Relaxed point defects in Na2BaHgSb2 (Pmc21)

Each is one defect in a periodic cell, named by the atoms that it adds and removes. Nearby atoms may have rearranged, and its site needn't be the most stable one. Unless it was free, the lattice is the bulk crystal's, which may come from another functional.

Na in place of one Sb atom (Ba8Hg8Na17Sb15, charge +1, atomic moments summing to 0.4 μB), loosely relaxed in r2SCAN+rVV10:
48
Lattice="0 9.0006 -8.4322 0 -9.0006 -8.4322 -9.7298 0 -8.4322" pbc="T T T"
Sb -9.724 -1.214 -23.99
Na -9.709 -1.751 -21.089
Hg -7.621 2.603 -19.588
Na -2.461 -0.497 -18.434
Na -7.039 -0.683 -18.215
Ba -9.716 -4.011 -17.972
Ba -9.657 5.209 -17.936
Na -9.702 -7.5 -16.865
Na -4.903 1.515 -16.899
Na -9.724 1.599 -16.703
Sb -7.275 -5.715 -16.146
Sb -7.313 3.286 -16.101
Sb -4.891 -1.299 -15.728
Hg -7.36 -2.771 -15.132
Hg -2.453 -2.781 -15.083
Hg -7.358 6.147 -15.08
Na -2.698 0.555 -14.326
Na -7.052 -8.421 -14.232
Na -7.235 0.617 -14.046
Ba -4.903 -5.009 -13.745
Ba -4.847 3.951 -13.733
Na -9.714 -1.442 -12.768
Na -4.862 7.498 -12.707
Na -4.839 -1.467 -12.647
Sb -7.31 -3.168 -12.01
Sb -2.404 5.797 -11.954
Sb -2.453 -3.286 -11.921
Sb -7.263 5.725 -11.912
Sb -4.885 -7.674 -11.543
Sb -9.649 1.289 -11.485
Sb -4.706 1.374 -11.492
Na -0.371 1.041 -11.412
Hg -2.392 -6.27 -11.006
Hg -7.208 2.798 -10.912
Hg -2.432 3.011 -10.814
Na -7.2 -0.518 -10.008
Na -2.787 -0.881 -9.686
Ba -4.939 -4.074 -9.585
Ba -4.861 5.138 -9.502
Na -4.825 1.537 -8.432
Sb -2.424 -5.742 -7.722
Sb -2.408 3.355 -7.737
Sb -0.05 -1.295 -7.455
Sb -4.931 -1.381 -7.369
Hg -2.493 -2.838 -6.814
Na -2.522 0.572 -5.665
Ba -0.006 -5.02 -5.296
Ba -0.003 3.888 -5.261

Na in place of one Sb atom (Ba8Hg8Na17Sb15, charge -1, atomic moments summing to 0.3 μB), relaxed in r2SCAN+rVV10:
48
Lattice="0 9.0006 -8.4322 0 -9.0006 -8.4322 -9.7298 0 -8.4322" pbc="T T T"
Na -9.663 0.737 -19.724
Hg -7.539 2.67 -19.528
Na -2.443 -0.511 -18.486
Na -6.92 -0.721 -18.167
Ba -9.718 -3.93 -17.956
Na -4.856 1.524 -16.785
Sb -7.316 -5.691 -16.132
Sb -7.32 3.316 -16.078
Sb -9.726 -1.218 -15.915
Sb -4.883 -1.37 -15.756
Hg -7.412 6.193 -15.174
Hg -2.49 -2.854 -15.104
Hg -7.389 -2.817 -15.09
Na -7.202 -8.5 -14.313
Na -2.661 0.586 -14.179
Na -7.2 0.647 -14.019
Ba -4.942 -5.061 -13.693
Ba -4.886 4.062 -13.708
Na -0.14 -1.739 -12.861
Na -9.688 -1.43 -12.796
Na -4.872 -1.48 -12.654
Na -4.885 7.628 -12.692
Sb -2.423 5.932 -12.052
Sb -7.332 -3.17 -11.964
Sb -2.488 -3.315 -11.881
Sb -7.34 5.888 -11.909
Sb -4.821 1.388 -11.557
Sb -9.636 1.317 -11.491
Sb -4.861 -7.608 -11.418
Hg -2.374 -6.271 -10.958
Hg -2.137 2.585 -10.977
Hg -7.248 2.884 -10.99
Na -7.246 -0.517 -10.039
Na -2.781 -0.766 -9.801
Ba -4.933 -4.054 -9.551
Ba -4.773 4.993 -9.608
Ba -0.033 5.076 -9.583
Na -4.869 1.546 -8.46
Na -0.026 -7.448 -8.432
Na -0.036 1.66 -8.314
Sb -2.422 -5.662 -7.662
Sb -2.453 3.308 -7.605
Sb -4.938 -1.335 -7.386
Sb -0.089 7.729 -7.354
Hg -2.438 -2.726 -6.683
Na -2.463 0.594 -5.58
Ba -0.019 3.909 -5.233
Ba -0.061 -5.18 -5.129

Na in place of one Ba atom (Ba7Hg8Na17Sb16, charge -1), loosely relaxed in r2SCAN+rVV10:
48
Lattice="0 9.0006 -8.4322 0 -9.0006 -8.4322 -9.7298 0 -8.4322" pbc="T T T"
Na -7.394 0.667 -22.563
Sb -9.692 1.411 -20.08
Hg -7.242 2.831 -19.435
Na -7.31 -0.579 -18.365
Na -2.408 -0.618 -18.363
Ba -9.715 5.043 -18.043
Ba -9.712 -3.945 -17.906
Na -9.729 1.533 -16.966
Na -4.829 1.49 -16.835
Sb -7.291 3.269 -16.158
Sb -7.319 -5.723 -16.113
Sb -4.938 -1.36 -15.739
Hg -2.498 -2.809 -15.152
Hg -7.342 6.19 -15.167
Hg -7.443 -2.888 -15.06
Na -7.309 0.573 -14.144
Na -2.294 0.704 -14.087
Ba -4.876 -5.058 -13.725
Ba -4.885 3.958 -13.731
Na -9.729 -1.592 -12.728
Na -4.845 -1.497 -12.67
Na -4.877 7.502 -12.652
Na 0 -1.505 -12.642
Sb -7.304 -3.277 -11.966
Sb -2.43 5.718 -11.976
Sb -2.428 -3.28 -11.92
Sb -7.317 5.72 -11.92
Sb -4.821 -7.674 -11.5
Sb -9.706 1.285 -11.512
Sb -4.86 1.334 -11.519
Hg -2.383 2.826 -11.06
Hg -2.363 -6.19 -10.854
Hg -7.279 2.817 -10.859
Na -7.326 -0.604 -9.933
Na -2.423 -0.571 -9.936
Ba -4.841 -3.935 -9.525
Ba -4.847 5.041 -9.533
Na -0.004 -7.48 -8.384
Na -4.884 1.487 -8.424
Sb -2.393 -5.702 -7.669
Sb -2.424 3.266 -7.721
Sb -0.022 -1.266 -7.35
Sb -4.859 -1.348 -7.287
Sb -0.038 7.647 -7.324
Hg -2.388 -2.869 -6.653
Na -2.411 0.573 -5.709
Na -0.017 -5.065 -5.304
Ba -0.02 3.926 -5.286

Ba in place of one Sb atom (Ba9Hg8Na16Sb15, charge +1), loosely relaxed in r2SCAN+rVV10:
48
Lattice="0 9.0006 -8.4322 0 -9.0006 -8.4322 -9.7298 0 -8.4322" pbc="T T T"
Sb -9.716 -0.969 -23.916
Sb -7.334 -3.141 -20.258
Ba -9.195 -0.01 -20.098
Sb -5.146 1.418 -19.893
Hg -7.74 2.904 -19.409
Na -2.615 -0.475 -18.461
Na -6.714 -0.93 -17.886
Na -9.703 1.788 -17.018
Na -4.923 1.6 -16.814
Sb -7.29 -5.61 -16.14
Sb -7.349 3.459 -16.077
Sb -9.698 -1.09 -16.017
Sb -4.737 -1.328 -15.693
Hg -2.404 -2.85 -15.164
Hg -7.358 -2.718 -15.108
Hg -7.379 6.295 -15.124
Na -6.837 -8.316 -14.503
Na -2.735 0.711 -14.202
Na -7.103 0.557 -14.047
Ba -4.915 -4.963 -13.7
Ba -4.909 4.103 -13.699
Na -0.132 -2.565 -13.197
Na -4.887 7.617 -12.664
Na -4.814 -1.403 -12.596
Sb -7.345 -3.04 -12.012
Sb -2.414 5.879 -12.028
Sb -2.493 -3.311 -11.826
Sb -4.861 1.493 -11.521
Hg -1.99 2.292 -11.033
Hg -2.493 -6.272 -10.852
Hg -7.346 2.835 -10.903
Na -7.2 -0.429 -10.06
Na -2.8 -0.754 -9.697
Ba -4.984 -3.969 -9.552
Ba -4.729 4.985 -9.616
Ba -0.034 -3.946 -9.46
Ba -0.009 5.399 -9.488
Na -4.82 1.595 -8.481
Na -0.04 -7.336 -8.373
Sb -2.47 -5.617 -7.653
Sb -2.387 3.345 -7.68
Sb -4.858 -1.305 -7.368
Hg -2.405 -2.721 -6.654
Na -2.567 0.551 -5.736
Ba -0.027 -5.076 -5.17
Ba -0.028 3.507 -5.23
Na -0.03 -1.377 -4.447
Sb -0.059 1.219 -2.891

Ba in place of one Sb atom (Ba9Hg8Na16Sb15, charge +3), relaxed in r2SCAN+rVV10:
48
Lattice="0 9.0006 -8.4322 0 -9.0006 -8.4322 -9.7298 0 -8.4322" pbc="T T T"
Ba -8.884 0.203 -19.894
Sb -5.604 1.216 -19.91
Hg -7.312 3.322 -19.169
Na -2.552 -0.472 -18.423
Na -6.718 -1.163 -17.82
Na -4.969 1.555 -16.88
Sb -7.301 -5.673 -16.196
Sb -7.377 3.47 -16.204
Sb -9.622 -1.165 -16.006
Sb -4.724 -1.368 -15.668
Sb -0.069 -1.034 -15.518
Hg -7.277 -2.819 -15.172
Hg -2.455 -2.93 -15.055
Hg -7.428 6.343 -15.147
Na -6.982 -8.419 -14.628
Na -2.739 0.687 -14.215
Na -7.116 0.563 -14.133
Ba -4.933 4.122 -13.764
Ba -4.958 -5.152 -13.714
Na -0.291 -2.22 -12.98
Na -4.938 7.572 -12.718
Na -4.814 -1.437 -12.584
Sb -2.437 5.915 -12.085
Sb -7.36 -3.117 -11.983
Sb -2.571 -3.434 -11.864
Sb -7.382 5.841 -11.9
Sb -4.818 1.52 -11.605
Hg -1.934 2.437 -10.988
Hg -7.333 2.816 -10.904
Hg -2.359 -6.171 -10.73
Na -7.257 -0.428 -10.037
Na -2.716 -0.717 -9.719
Ba -4.719 4.933 -9.643
Ba -0.003 -3.949 -9.491
Ba -0.155 5.415 -9.468
Ba -4.865 -3.796 -9.44
Na -4.808 1.573 -8.538
Na -0.044 -7.403 -8.443
Na -0.048 1.729 -8.34
Sb -2.489 -5.683 -7.711
Sb -2.427 3.324 -7.656
Sb -4.813 -1.244 -7.335
Hg -2.386 -2.7 -6.692
Na -2.397 0.543 -5.789
Ba -0.066 -5.078 -5.272
Ba -0.019 3.699 -5.239
Na -0.01 -1.414 -4.451
Sb -0.082 1.216 -3.001

Ba in place of one Sb atom (Ba9Hg8Na16Sb15, charge +5), relaxed in r2SCAN+rVV10:
48
Lattice="0 9.0006 -8.4322 0 -9.0006 -8.4322 -9.7298 0 -8.4322" pbc="T T T"
Hg -6.998 3.02 -19.53
Na -2.446 -0.432 -18.483
Na -6.85 -0.924 -18.211
Ba -9.721 -4.065 -18.075
Ba -9.718 5.444 -17.942
Na -9.706 -7.54 -17.025
Na -4.931 1.484 -16.992
Sb -7.252 -5.781 -16.292
Sb -7.44 3.214 -16.29
Sb -4.906 -1.343 -15.719
Sb -0.031 -1.153 -15.515
Hg -7.337 -2.901 -15.302
Hg -7.35 6.307 -15.164
Hg -2.471 -2.709 -15.105
Na -6.999 -8.439 -14.379
Na -2.724 0.571 -14.355
Na -6.784 0.635 -14.114
Ba -4.827 -5.067 -13.898
Ba -4.916 3.986 -13.899
Na -9.679 -1.514 -12.882
Na -4.894 7.404 -12.769
Na -4.866 -1.581 -12.66
Na -0.009 -1.453 -12.516
Sb -7.345 -3.351 -12.093
Sb -2.368 5.753 -12.094
Sb -2.49 -3.294 -11.986
Sb -7.263 5.746 -11.975
Sb -9.708 1.321 -11.666
Sb -4.728 1.323 -11.685
Sb -4.926 -7.795 -11.623
Hg -2.409 -6.179 -11.032
Hg -7.214 2.875 -11.007
Hg -2.71 3.147 -11.011
Na -7.198 -0.456 -10.022
Na -2.925 -0.976 -9.825
Ba -0.001 1.421 -9.664
Ba -4.884 -3.967 -9.55
Ba -4.841 5.154 -9.533
Na -4.781 1.53 -8.611
Sb -2.454 -5.807 -7.866
Sb -2.297 3.253 -7.875
Sb -0.021 -1.405 -7.59
Sb -4.881 -1.354 -7.41
Hg -2.471 -2.904 -6.897
Na -0.016 1.27 -6.316
Na -2.934 0.518 -5.734
Ba -0.03 -5.182 -5.489
Ba -0.003 4.223 -5.317

Ba in place of one Sb atom (Ba9Hg8Na16Sb15, charge -1), loosely relaxed in r2SCAN+rVV10:
48
Lattice="0 9.0006 -8.4322 0 -9.0006 -8.4322 -9.7298 0 -8.4322" pbc="T T T"
Sb -7.488 -2.588 -20.395
Hg -7.636 2.496 -19.828
Na -2.489 -0.496 -18.479
Na -6.82 -0.482 -18.246
Ba -9.586 -3.967 -17.966
Ba -9.591 5.378 -17.9
Na -4.924 1.64 -16.794
Na -9.725 1.817 -16.847
Sb -7.29 -5.739 -16.018
Sb -7.333 3.403 -15.942
Sb -5.033 -1.304 -15.798
Sb -0.106 -0.925 -15.694
Hg -2.543 -2.649 -15.461
Hg -7.457 -2.858 -15.113
Hg -7.387 6.275 -14.965
Na -2.764 0.607 -14.539
Na -7.084 -8.454 -14.148
Na -7.365 0.492 -14.111
Ba -4.871 -4.989 -13.694
Ba -9.676 3.625 -13.469
Ba -4.916 3.914 -13.482
Na -0.304 -2.452 -13.397
Na -4.76 -1.483 -12.688
Na -4.818 7.665 -12.691
Sb -7.342 -3.127 -12.048
Sb -2.467 5.85 -11.93
Sb -2.464 -3.337 -11.714
Ba -0.415 0.02 -11.592
Sb -3.866 1.142 -11.547
Sb -4.8 -7.54 -11.412
Hg -7.079 2.735 -11.089
Hg -2.366 -6.226 -10.79
Hg -1.752 2.953 -10.725
Na -7.151 -0.407 -10.15
Ba -4.965 5.016 -9.643
Ba -5.046 -4.04 -9.534
Na -2.875 -1.108 -9.47
Na -4.736 1.603 -8.567
Na -0.029 -7.288 -8.521
Sb -2.475 -5.555 -7.665
Sb -0.067 -1.145 -7.583
Sb -2.388 3.535 -7.609
Sb -5.017 -1.267 -7.37
Hg -2.561 -2.725 -6.615
Na -2.45 0.63 -5.524
Ba -0.105 -5.131 -5.148
Na -0.083 -1.526 -4.467
Sb -0.044 1.06 -3.032

Ba in place of one Sb atom (Ba9Hg8Na16Sb15, charge -3), loosely relaxed in r2SCAN+rVV10:
48
Lattice="0 9.0006 -8.4322 0 -9.0006 -8.4322 -9.7298 0 -8.4322" pbc="T T T"
Na -7.13 0.515 -22.559
Sb -7.534 -2.539 -20.409
Hg -7.608 2.404 -19.82
Na -2.454 -0.487 -18.463
Na -6.761 -0.473 -18.262
Ba -9.54 5.317 -17.901
Ba -9.65 -3.937 -17.845
Na -4.965 1.557 -16.822
Na -9.646 1.983 -16.838
Sb -9.375 -0.884 -16.394
Sb -7.35 -5.748 -15.968
Sb -0.056 -0.991 -15.817
Sb -7.283 3.428 -15.847
Hg -2.521 -2.62 -15.655
Sb -5.034 -1.348 -15.729
Hg -7.498 -2.848 -15.116
Hg -7.384 6.252 -14.927
Na -2.726 0.517 -14.516
Na -7.403 0.557 -14.151
Ba -4.885 -4.92 -13.688
Ba -4.8 3.946 -13.495
Na -0.452 -2.242 -13.373
Ba -9.677 3.765 -13.438
Na -4.75 7.601 -12.769
Na -4.793 -1.469 -12.613
Sb -7.4 -3.108 -12.076
Sb -2.486 -3.327 -11.634
Sb -2.486 5.792 -11.646
Sb -4.763 -7.566 -11.511
Sb -3.887 1.151 -11.524
Ba -0.354 0.014 -11.273
Hg -7.09 2.721 -11.172
Hg -2.353 -6.252 -10.803
Hg -1.795 2.941 -10.626
Na -7.253 -0.458 -10.078
Ba -5.065 5.007 -9.617
Ba -5.052 -4.068 -9.503
Na -2.828 -1.114 -9.301
Na -0.024 -7.336 -8.626
Na -4.798 1.602 -8.558
Sb -2.502 -5.796 -7.729
Sb -5.156 -1.238 -7.451
Sb -2.404 3.51 -7.532
Hg -2.327 -2.706 -6.602
Na -2.461 0.712 -5.615
Ba -0.223 -5.203 -5.113
Na -0.197 -1.598 -4.677
Sb -0.058 1.036 -3.189

Ba in place of one Sb atom (Ba9Hg8Na16Sb15, charge +2, atomic moments summing to 0.4 μB), relaxed in r2SCAN+rVV10:
48
Lattice="0 9.0006 -8.4322 0 -9.0006 -8.4322 -9.7298 0 -8.4322" pbc="T T T"
Ba -8.84 0.191 -20.062
Sb -5.421 1.343 -19.842
Hg -7.639 3.204 -19.267
Na -2.644 -0.445 -18.458
Na -6.75 -1.113 -17.807
Na -9.718 1.769 -16.933
Na -4.997 1.556 -16.78
Sb -7.289 -5.65 -16.189
Sb -7.387 3.501 -16.122
Sb -9.65 -1.145 -16.048
Sb -4.716 -1.363 -15.673
Sb -0.023 -0.989 -15.419
Hg -7.314 -2.771 -15.134
Hg -7.417 6.318 -15.077
Hg -2.43 -2.905 -15.041
Na -6.907 -8.383 -14.678
Na -2.712 0.697 -14.179
Na -7.122 0.566 -14.053
Ba -4.969 -5.091 -13.719
Ba -4.907 4.136 -13.745
Na -0.257 -2.322 -12.955
Na -4.929 7.635 -12.719
Na -4.793 -1.427 -12.581
Sb -2.425 5.955 -12.08
Sb -7.35 -3.046 -12.007
Sb -7.351 5.834 -11.862
Sb -2.569 -3.448 -11.845
Sb -4.818 1.517 -11.583
Hg -1.919 2.34 -10.992
Hg -7.338 2.794 -10.897
Hg -2.517 -6.29 -10.817
Na -7.2 -0.415 -10.072
Na -2.68 -0.801 -9.733
Ba -4.711 4.953 -9.642
Ba -0.035 -3.997 -9.484
Ba -4.967 -3.922 -9.496
Ba -0.101 5.496 -9.451
Na -4.765 1.575 -8.535
Na -0.047 -7.397 -8.403
Sb -2.49 -5.676 -7.688
Sb -2.388 3.337 -7.665
Sb -4.831 -1.289 -7.391
Hg -2.394 -2.726 -6.722
Na -2.409 0.51 -5.834
Ba -0.045 -5.059 -5.231
Ba -0.014 3.64 -5.212
Na -0.005 -1.38 -4.482
Sb -0.09 1.209 -2.948

Ba in place of one Na atom (Ba9Hg8Na15Sb16, charge +1), loosely relaxed in r2SCAN+rVV10:
48
Lattice="0 9.0006 -8.4322 0 -9.0006 -8.4322 -9.7298 0 -8.4322" pbc="T T T"
Ba -7.303 0.452 -22.362
Hg -7.266 2.844 -19.354
Na -7.305 -0.599 -18.269
Na -2.415 -0.609 -18.32
Ba -9.687 -3.959 -17.973
Ba -9.711 5.065 -17.979
Na -4.846 1.498 -16.861
Sb -7.287 -5.746 -16.154
Sb -7.287 3.247 -16.185
Sb -4.901 -1.324 -15.734
Hg -7.33 6.098 -15.256
Hg -2.504 -2.814 -15.175
Hg -7.335 -2.818 -15.14
Na -7.286 0.587 -14.123
Na -2.448 0.631 -14.111
Ba -4.865 -5.008 -13.732
Ba -4.871 3.958 -13.75
Na -4.862 -1.497 -12.655
Na -0.159 -1.541 -12.588
Na -4.71 7.465 -12.598
Sb -7.3 5.824 -11.996
Sb -7.305 -3.263 -11.945
Sb -2.461 -3.302 -11.925
Sb -2.413 5.709 -11.918
Sb -4.824 -7.658 -11.496
Sb -9.707 1.337 -11.549
Sb -4.842 1.338 -11.542
Sb -0.028 1.344 -11.495
Hg -7.254 2.813 -11.011
Hg -2.373 -6.18 -10.927
Hg -2.422 2.839 -10.898
Na -7.302 -0.564 -9.969
Na -2.455 -0.615 -9.89
Ba -4.843 -3.946 -9.552
Ba -4.877 5.064 -9.542
Na -0.025 -7.504 -8.482
Na -4.829 1.5 -8.477
Na -0.017 1.503 -8.427
Sb -2.425 -5.728 -7.735
Sb -2.429 3.287 -7.733
Sb -4.84 -1.352 -7.307
Sb -0.008 -1.332 -7.319
Sb -0.046 7.649 -7.298
Hg -2.438 -2.831 -6.75
Na -2.377 0.616 -5.708
Ba -0.034 -5.004 -5.318
Ba -0.01 3.959 -5.316
Na -0.001 -1.494 -4.228

Hg in place of one Sb atom (Ba8Hg9Na16Sb15, charge +1), relaxed in r2SCAN+rVV10:
48
Lattice="0 9.0006 -8.4322 0 -9.0006 -8.4322 -9.7298 0 -8.4322" pbc="T T T"
Sb -9.719 -1.245 -24.01
Hg -7.466 2.653 -19.54
Na -2.484 -0.518 -18.379
Na -7.071 -0.615 -18.272
Ba -9.661 5.188 -17.899
Na -9.709 -7.517 -16.906
Na -4.88 1.516 -16.871
Na -9.7 1.525 -16.734
Sb -7.287 -5.728 -16.162
Sb -7.316 3.288 -16.151
Sb -4.9 -1.3 -15.71
Hg -7.36 -2.819 -15.103
Hg -2.464 -2.763 -15.107
Hg -7.321 6.194 -15.134
Na -7.034 -8.467 -14.2
Na -7.283 0.614 -14.084
Na -2.65 0.555 -14.141
Ba -4.887 -5.059 -13.756
Ba -4.882 3.945 -13.761
Ba -9.706 -5.155 -13.722
Ba -9.721 3.966 -13.723
Na -4.787 7.492 -12.692
Na -4.899 -1.53 -12.649
Na -0.035 -1.482 -12.536
Sb -7.332 -3.255 -11.976
Sb -2.448 -3.294 -11.967
Sb -2.395 5.657 -11.93
Sb -7.281 5.789 -11.935
Sb -4.855 -7.665 -11.53
Sb -9.638 1.305 -11.541
Sb -4.908 1.31 -11.545
Hg -0.301 1.29 -11.338
Hg -2.362 -6.25 -11.067
Hg -7.267 2.88 -10.938
Hg -2.675 2.905 -10.778
Na -7.245 -0.554 -9.98
Na -2.658 -0.677 -9.873
Ba -4.888 -4.062 -9.578
Ba -0.004 -3.98 -9.535
Ba -4.9 5.148 -9.478
Na -4.864 1.513 -8.46
Sb -2.399 3.286 -7.772
Sb -2.409 -5.77 -7.703
Sb -4.846 -1.376 -7.366
Sb -0.032 -1.331 -7.388
Hg -2.457 -2.891 -6.797
Na -2.455 0.587 -5.719
Na -0.009 -1.504 -4.291

Hg in place of one Sb atom (Ba8Hg9Na16Sb15, charge +3), relaxed in r2SCAN+rVV10:
48
Lattice="0 9.0006 -8.4322 0 -9.0006 -8.4322 -9.7298 0 -8.4322" pbc="T T T"
Na -7.278 0.278 -22.27
Sb -9.701 1.322 -20.007
Hg -7.263 2.766 -19.321
Na -2.423 -0.6 -18.363
Na -7.278 -0.628 -18.284
Na -4.801 1.475 -16.875
Hg -7.32 -5.621 -16.347
Sb -7.281 3.217 -16.194
Sb -9.721 -1.386 -15.725
Sb -4.884 -1.366 -15.719
Hg -7.338 6.083 -15.305
Hg -2.477 -2.83 -15.149
Hg -7.308 -2.481 -14.778
Na -2.33 0.582 -14.108
Na -7.269 0.729 -14.063
Ba -4.839 3.973 -13.811
Ba -4.864 -5.012 -13.693
Na -0.044 -1.529 -12.653
Na -9.724 -1.403 -12.59
Na -4.888 -1.432 -12.61
Na -4.811 7.481 -12.619
Sb -2.481 -3.272 -11.997
Sb -2.403 5.74 -11.965
Sb -7.31 -3.298 -11.921
Sb -7.299 5.747 -11.933
Sb -4.855 -7.68 -11.533
Sb -9.647 1.415 -11.396
Sb -4.915 1.398 -11.444
Hg -7.255 2.939 -11.173
Hg -2.418 -6.193 -11.004
Hg -2.377 2.771 -10.998
Na -2.451 -0.549 -9.971
Na -7.321 -0.647 -9.899
Ba -0.09 -3.898 -9.677
Ba -4.736 5.083 -9.651
Ba -4.835 -3.965 -9.531
Ba -0.022 4.988 -9.527
Na -0.02 1.442 -8.468
Na -0.065 -7.622 -8.368
Na -4.842 1.378 -8.419
Sb -2.32 -5.697 -7.756
Sb -2.532 3.213 -7.739
Sb -4.933 -1.367 -7.262
Sb -0.003 7.59 -7.304
Hg -2.455 -2.803 -6.774
Na -2.552 0.572 -5.711
Ba -0.041 3.929 -5.378
Ba -0.045 -4.956 -5.257

Hg in place of one Sb atom (Ba8Hg9Na16Sb15, charge -3), relaxed in r2SCAN+rVV10:
48
Lattice="0 9.0006 -8.4322 0 -9.0006 -8.4322 -9.7298 0 -8.4322" pbc="T T T"
Na -7.312 0.515 -22.536
Sb -9.684 1.382 -19.947
Hg -7.255 2.864 -19.338
Na -7.318 -0.583 -18.394
Na -2.451 -0.592 -18.377
Ba -9.696 -4.011 -18.03
Na -4.818 1.552 -16.892
Sb -7.28 3.295 -16.158
Hg -7.435 -6.024 -16.002
Sb -4.811 -1.261 -15.814
Hg -7.279 -3.054 -15.483
Hg -2.485 -2.825 -15.112
Hg -7.321 6.246 -15.107
Na -7.291 0.551 -14.158
Na -2.478 0.633 -14.106
Ba -4.942 -5.05 -13.736
Ba -9.698 -4.969 -13.748
Ba -4.862 3.984 -13.744
Na -4.851 -1.52 -12.731
Na -0.008 -1.454 -12.68
Na -4.844 7.524 -12.698
Sb -2.433 -3.22 -11.984
Sb -7.295 5.783 -12.008
Sb -7.292 -3.235 -11.869
Sb -2.446 5.731 -11.861
Sb -4.799 1.282 -11.673
Sb -9.693 1.237 -11.635
Sb -4.891 -7.676 -11.547
Hg -2.423 2.797 -10.957
Hg -2.375 -6.224 -10.78
Hg -7.237 2.74 -10.505
Na -7.322 -0.579 -9.973
Na -2.411 -0.564 -9.976
Ba -4.776 -3.948 -9.536
Ba -0.002 5.033 -9.524
Ba -4.885 5.051 -9.54
Na -4.884 1.49 -8.56
Na -0.08 -7.556 -8.523
Na -0.023 1.521 -8.436
Sb -2.475 3.25 -7.663
Sb -2.409 -5.691 -7.621
Sb -4.854 -1.277 -7.35
Sb -0.01 -1.294 -7.407
Sb -0.046 7.661 -7.341
Hg -2.453 -2.764 -6.666
Na -2.365 0.591 -5.728
Ba -0.002 3.942 -5.298
Na -0.013 -1.533 -4.306

Hg in place of one Sb atom (Ba8Hg9Na16Sb15, charge -2, atomic moments summing to 0.3 μB), loosely relaxed in r2SCAN+rVV10:
48
Lattice="0 9.0006 -8.4322 0 -9.0006 -8.4322 -9.7298 0 -8.4322" pbc="T T T"
Na -7.339 0.542 -22.544
Hg -9.64 0.951 -20.087
Hg -7.457 2.696 -19.437
Na -7.276 -0.618 -18.375
Na -2.479 -0.53 -18.427
Na -9.718 1.59 -17.037
Na -4.902 1.502 -16.822
Sb -7.32 -5.72 -16.119
Sb -7.312 3.323 -16.076
Sb -4.922 -1.358 -15.757
Hg -2.51 -2.851 -15.129
Hg -7.404 -2.807 -15.081
Hg -7.37 6.192 -15.133
Na -7.275 0.621 -14.067
Na -2.437 0.559 -14.088
Ba -4.935 -5.046 -13.685
Ba -4.867 3.983 -13.69
Na -0.038 -1.643 -12.721
Na -4.88 -1.462 -12.662
Na -4.904 7.578 -12.662
Sb -7.333 -3.157 -11.956
Sb -2.462 5.894 -11.951
Sb -2.47 -3.279 -11.889
Sb -7.312 5.751 -11.888
Sb -4.842 -7.615 -11.47
Sb -9.667 1.325 -11.49
Sb -4.858 1.354 -11.503
Hg -2.376 -6.217 -10.984
Hg -2.15 2.644 -10.991
Hg -7.268 2.822 -10.943
Na -2.451 -0.606 -9.951
Na -7.251 -0.531 -10.009
Ba -0.01 5.068 -9.575
Ba -4.901 -3.988 -9.546
Ba -0.007 -3.938 -9.502
Ba -4.806 5.002 -9.548
Na -0.022 -7.5 -8.407
Na -4.867 1.506 -8.428
Sb -2.439 -5.717 -7.671
Sb -2.437 3.277 -7.627
Sb -0.036 -1.252 -7.395
Sb -4.917 -1.335 -7.337
Sb -0.079 7.663 -7.327
Hg -2.438 -2.781 -6.628
Na -2.466 0.591 -5.655
Ba -0.032 3.924 -5.271
Ba -0.039 -5.151 -5.146
Na -0.011 -1.455 -4.309

Hg in place of one Na atom (Ba8Hg9Na15Sb16, charge +1), relaxed in r2SCAN+rVV10:
48
Lattice="0 9.0006 -8.4322 0 -9.0006 -8.4322 -9.7298 0 -8.4322" pbc="T T T"
Na -7.312 0.584 -22.576
Sb -9.71 1.304 -19.947
Hg -7.276 2.831 -19.403
Na -7.35 -0.612 -18.359
Na -2.399 -0.505 -18.241
Ba -9.715 -3.992 -17.965
Ba -9.71 5.061 -17.952
Na -4.927 1.454 -16.9
Hg -9.691 -7.425 -16.686
Sb -7.278 -5.813 -16.175
Sb -7.296 3.284 -16.141
Sb -4.938 -1.365 -15.734
Hg -7.384 -2.833 -15.115
Hg -2.5 -2.796 -15.127
Hg -7.335 6.201 -15.121
Na -7.171 0.562 -14.164
Na -2.395 0.575 -14.161
Ba -4.845 3.947 -13.769
Ba -4.912 -5.039 -13.744
Na -0.001 -1.507 -12.707
Na -4.871 -1.506 -12.642
Na -9.726 -1.428 -12.634
Na -4.86 7.494 -12.648
Sb -2.425 -3.26 -11.967
Sb -7.314 5.734 -11.968
Sb -7.318 -3.26 -11.929
Sb -2.421 5.738 -11.938
Sb -4.875 -7.68 -11.541
Sb -4.8 1.322 -11.525
Sb -9.709 1.379 -11.256
Hg -2.463 -6.149 -11.088
Hg -7.181 2.835 -11.104
Hg -2.365 2.832 -10.971
Na -2.387 -0.633 -9.921
Na -7.334 -0.538 -9.777
Ba -4.843 -3.968 -9.553
Ba -4.848 5.053 -9.559
Na -4.801 1.465 -8.453
Na -0.008 1.51 -8.434
Sb -2.41 -5.834 -7.77
Sb -2.427 3.324 -7.709
Sb -0.024 7.748 -7.372
Sb -4.851 -1.368 -7.312
Sb -0.029 -1.329 -7.298
Hg -2.439 -2.812 -6.651
Na -2.545 0.573 -5.712
Ba -0.015 -5.087 -5.31
Ba -0.014 3.853 -5.283
